Relaxed structures: P-421m AgYTe2(001) on P3221 SiO2(01-11)

2 cells of AgYTe2(001) on 3 of SiO2(01-11), with [1-10] along [10-1-1]; the film is strained by +2.6% and −4.0% in the plane and +1.0% along its normal. The learned potential PET-MAD placed the film on the substrate, for up to three pairs of terminations. DFT then relaxed up to 6 Å on each side of the interface, with the rest of the substrate held and the rest of the film rigid, and the same atoms of each slab alone.

The interface (20 Ag, 108 O, 54 Si, 40 Te and 20 Y atoms), relaxed in r2SCAN+rVV10:
242
Lattice="7.311 6.8404 0 -7.311 6.8404 0 0 0 56" pbc="T T F"
O -1.329 5.478 6.999
O 3.545 5.478 6.999
O 1.108 12.318 6.999
O -3.066 3.472 7.799
O 1.808 3.472 7.799
O -0.629 10.313 7.799
Si -2.143 4.816 8.114
Si 2.731 4.816 8.114
Si 0.294 11.656 8.114
O -0.113 1.616 8.264
O -2.55 8.456 8.264
O 2.324 8.456 8.264
Si 1.31 2.265 8.684
Si -1.127 9.106 8.684
Si 3.747 9.106 8.684
O -5.008 7.83 8.812
O -0.134 7.83 8.812
O 4.74 7.83 8.812
O -3.228 5.864 8.903
O 1.646 5.864 8.903
O -0.791 12.705 8.903
Si -3.504 7.403 8.969
Si 1.37 7.403 8.969
Si 6.244 7.403 8.969
O -1.294 4.306 9.472
O 3.58 4.306 9.472
O 1.143 11.146 9.472
O 1.1 2.708 10.245
O -1.337 9.549 10.245
O 3.537 9.549 10.245
O -0.722 0.84 10.915
O -3.159 7.68 10.915
O 1.715 7.68 10.915
Si -1.28 4.703 11.003
Si 3.594 4.703 11.003
Si 1.157 11.543 11.003
O -5.162 5.973 11.287
O -0.288 5.973 11.287
O 4.586 5.973 11.287
Si 0.173 2.236 11.437
Si -2.264 9.077 11.437
Si 2.61 9.077 11.437
O -2.695 5.136 11.638
O 2.179 5.136 11.638
O -0.258 11.976 11.638
O -0.857 3.386 11.866
Si -3.714 6.329 11.857
Si 1.16 6.329 11.857
Si 6.034 6.329 11.857
O -3.294 10.226 11.866
O 1.58 10.226 11.866
O 1.107 1.922 12.692
O -1.33 8.762 12.692
O 3.544 8.762 12.692
O -3.767 6.646 13.433
O 1.107 6.646 13.433
O 5.981 6.646 13.433
Si 1.132 2.183 14.288
Si -1.305 9.024 14.288
Si 3.569 9.024 14.288
O -0.762 5.115 14.436
O 4.112 5.115 14.436
O 1.675 11.955 14.436
O -2.782 3.445 14.608
O 2.092 3.444 14.608
O -0.345 10.285 14.608
Si -4.701 6.402 14.723
Si 0.173 6.402 14.723
Si 5.047 6.402 14.723
O -0.345 2.519 14.838
O -2.782 9.36 14.838
O 2.092 9.36 14.838
O -5.636 7.689 15.011
O -0.762 7.689 15.011
O 4.112 7.689 15.011
Si -1.305 3.78 15.159
Si 3.569 3.78 15.159
Si 1.132 10.621 15.159
O -3.767 6.158 16.014
O 1.107 6.158 16.014
O 5.981 6.158 16.014
O -1.33 4.042 16.754
O 3.544 4.042 16.754
O 1.107 10.882 16.754
Si -3.742 6.419 17.609
Si 1.132 6.419 17.609
Si 6.006 6.419 17.609
O 1.675 2.51 17.758
O -0.762 9.351 17.758
O 4.112 9.351 17.758
O -0.345 0.84 17.93
O -2.782 7.68 17.93
O 2.092 7.68 17.93
Si -2.264 3.797 18.045
Si 2.61 3.797 18.045
Si 0.173 10.638 18.045
O -5.219 6.755 18.16
O -0.345 6.755 18.16
O 4.529 6.755 18.16
O -3.199 5.085 18.332
O 1.675 5.085 18.332
O -0.762 11.925 18.332
Si 1.132 1.176 18.48
Si -1.305 8.016 18.48
Si 3.569 8.016 18.48
O -1.33 3.553 19.335
O 3.544 3.553 19.335
O 1.107 10.393 19.335
O 1.107 1.437 20.076
O -1.33 8.277 20.076
O 3.544 8.277 20.076
Si -1.235 3.854 20.923
Si 3.587 3.887 20.909
Si 1.171 10.692 20.927
O 6.43 6.813 21.044
O -3.163 6.81 21.127
O -5.129 5.08 21.203
O -0.269 5.13 21.17
O 4.604 5.068 21.211
Si 0.148 1.179 21.351
O 1.798 6.733 21.373
Si -2.143 8.005 21.416
Si 2.665 8.097 21.424
O 2.119 4.136 21.464
O -2.7 4.202 21.486
O -0.284 11.08 21.5
O 1.646 9.332 21.631
O -0.648 2.549 21.673
Si -3.688 5.432 21.827
Si 1.143 5.367 21.932
O -3.18 9.362 21.867
Si -1.267 12.311 21.857
O -6.268 7.516 22.585
O -1.072 7.884 22.581
O 3.699 8.115 22.644
O -3.673 5.747 23.39
O 0.987 5.289 23.506
O 6.015 5.687 23.465
Si -3.597 9.613 23.677
O 3.935 4.329 23.77
O 2.2 2.454 23.949
Si 1.226 1.166 24.122
Si -1.087 8.105 24.214
Si 3.718 8.291 24.253
O -2.642 8.582 24.417
O 1.728 11.164 24.385
O -2.537 2.615 24.615
Si 4.86 5.417 24.612
O -0.18 9.376 24.598
O -0.167 1.643 24.707
Si -4.521 5.514 24.762
O -0.681 6.717 24.847
O 4.071 6.826 24.816
O 2.276 8.646 24.875
Si 0.392 5.491 25.026
O -5.412 6.863 25.003
Si 1.248 9.853 25.206
O -0.547 4.185 25.371
Si -1.142 2.687 25.473
O -3.597 5.231 26.002
O 1.583 5.843 26.008
O 5 4.878 26.087
Y 3.294 5.634 27.313
Te 5.499 8.242 27.577
Te 1.156 10.602 27.597
Te 1.596 3.199 27.735
Te -1.53 7.684 27.722
Y -3.612 5.641 28.067
Ag -0.373 12.828 28.849
Ag -0.057 5.443 28.851
Ag 3.237 9.282 29.028
Ag -3.585 8.908 29.155
Y -0.009 2.262 29.978
Y -0.198 9.05 29.963
Te 2.085 6.975 30.067
Te -2.316 11.288 30.093
Te -5.354 6.843 30.253
Te -2.282 4.235 30.361
Te 1.374 3.632 32.302
Te -1.631 7.716 32.296
Te 5.712 7.706 32.293
Te 1.35 10.427 32.296
Y -3.78 5.66 32.663
Y 3.531 5.66 32.663
Ag -0.128 5.664 33.623
Ag -3.785 9.085 33.594
Ag 3.526 9.085 33.594
Ag -0.128 12.505 33.623
Y -0.127 2.242 34.553
Y -0.127 9.082 34.553
Te -2.305 4.284 34.947
Te -5.254 7.04 34.946
Te 2.057 7.04 34.946
Te -2.305 11.124 34.947
Te 1.341 3.626 36.948
Te -1.6 7.703 36.95
Te 5.711 7.703 36.95
Te 1.341 10.466 36.948
Y -3.78 5.66 37.343
Y 3.531 5.66 37.343
Ag -0.128 5.664 38.302
Ag -3.785 9.085 38.273
Ag 3.526 9.085 38.273
Ag -0.128 12.505 38.302
Y -0.127 2.242 39.233
Y -0.127 9.082 39.233
Te -2.305 4.284 39.627
Te -5.254 7.04 39.625
Te 2.057 7.04 39.625
Te -2.305 11.124 39.627
Te 1.341 3.626 41.627
Te -1.6 7.703 41.629
Te 5.711 7.703 41.629
Te 1.341 10.466 41.627
Y -3.78 5.66 42.022
Y 3.531 5.66 42.022
Ag -0.128 5.664 42.981
Ag -3.785 9.085 42.953
Ag 3.526 9.085 42.953
Ag -0.128 12.505 42.981
Y -0.127 2.242 43.912
Y -0.127 9.082 43.912
Te -2.305 4.284 44.306
Te -5.254 7.04 44.304
Te 2.057 7.04 44.304
Te -2.305 11.124 44.306
Te 1.419 3.684 46.182
Te -1.674 7.643 46.183
Te 5.637 7.643 46.183
Te 1.419 10.524 46.182
Y -3.779 5.659 46.85
Y 3.532 5.659 46.85
Ag -0.129 5.664 47.642
Ag -0.129 12.504 47.642
Ag -3.784 9.082 47.691
Ag 3.527 9.082 47.691
Y -0.127 2.243 48.181
Y -0.127 9.083 48.181
Te -2.184 4.207 49.043
Te -5.376 7.113 49.04
Te 1.935 7.113 49.04
Te -2.184 11.047 49.043

The strained slab of P-421m AgYTe2(001) alone (20 Ag, 40 Te and 20 Y atoms), relaxed in r2SCAN+rVV10:
80
Lattice="7.311 6.8404 0 -7.311 6.8404 0 0 0 34.56" pbc="T T F"
Te 1.438 3.73 6.49
Te -1.737 7.67 6.488
Te 5.574 7.67 6.488
Te 1.438 10.571 6.49
Y -3.807 5.702 7.35
Y 3.505 5.702 7.35
Ag -0.146 5.704 7.861
Ag -3.802 9.123 7.91
Ag 3.509 9.123 7.91
Ag -0.146 12.544 7.861
Y -0.152 2.28 8.675
Y -0.152 9.12 8.675
Te -2.267 4.269 9.356
Te -5.343 7.137 9.357
Te 1.968 7.137 9.357
Te -2.267 11.109 9.356
Te 1.306 3.653 11.241
Te -1.612 7.752 11.241
Te 5.699 7.752 11.241
Te 1.306 10.493 11.241
Y -3.806 5.699 11.659
Y 3.505 5.699 11.659
Ag -0.153 5.703 12.618
Ag -3.811 9.124 12.59
Ag 3.5 9.124 12.59
Ag -0.154 12.544 12.618
Y -0.153 2.281 13.549
Y -0.153 9.121 13.549
Te -2.331 4.323 13.943
Te -5.28 7.079 13.942
Te 2.031 7.079 13.942
Te -2.331 11.163 13.943
Te 1.315 3.664 15.944
Te -1.625 7.742 15.946
Te 5.686 7.742 15.946
Te 1.315 10.505 15.944
Y -3.806 5.699 16.339
Y 3.505 5.699 16.339
Ag -0.153 5.703 17.298
Ag -3.811 9.124 17.269
Ag 3.5 9.124 17.269
Ag -0.154 12.544 17.298
Y -0.153 2.281 18.229
Y -0.153 9.121 18.229
Te -2.331 4.323 18.623
Te -5.28 7.079 18.621
Te 2.031 7.079 18.621
Te -2.331 11.163 18.623
Te 1.315 3.664 20.623
Te -1.625 7.742 20.625
Te 5.686 7.742 20.625
Te 1.315 10.505 20.623
Y -3.806 5.699 21.018
Y 3.505 5.699 21.018
Ag -3.811 9.124 21.948
Ag 3.5 9.124 21.948
Ag -0.153 5.703 21.977
Ag -0.154 12.544 21.977
Y -0.153 2.281 22.908
Y -0.153 9.121 22.908
Te -2.331 4.323 23.302
Te -5.28 7.079 23.3
Te 2.031 7.079 23.3
Te -2.331 11.163 23.302
Te 1.393 3.723 25.178
Te -1.7 7.681 25.179
Te 5.611 7.681 25.179
Te 1.393 10.563 25.178
Y -3.805 5.698 25.846
Y 3.506 5.698 25.846
Ag -0.155 5.703 26.638
Ag -0.155 12.543 26.638
Ag -3.81 9.121 26.687
Ag 3.501 9.121 26.687
Y -0.153 2.282 27.177
Y -0.153 9.122 27.177
Te -2.21 4.245 28.039
Te -5.402 7.152 28.036
Te 1.909 7.152 28.036
Te -2.21 11.086 28.039
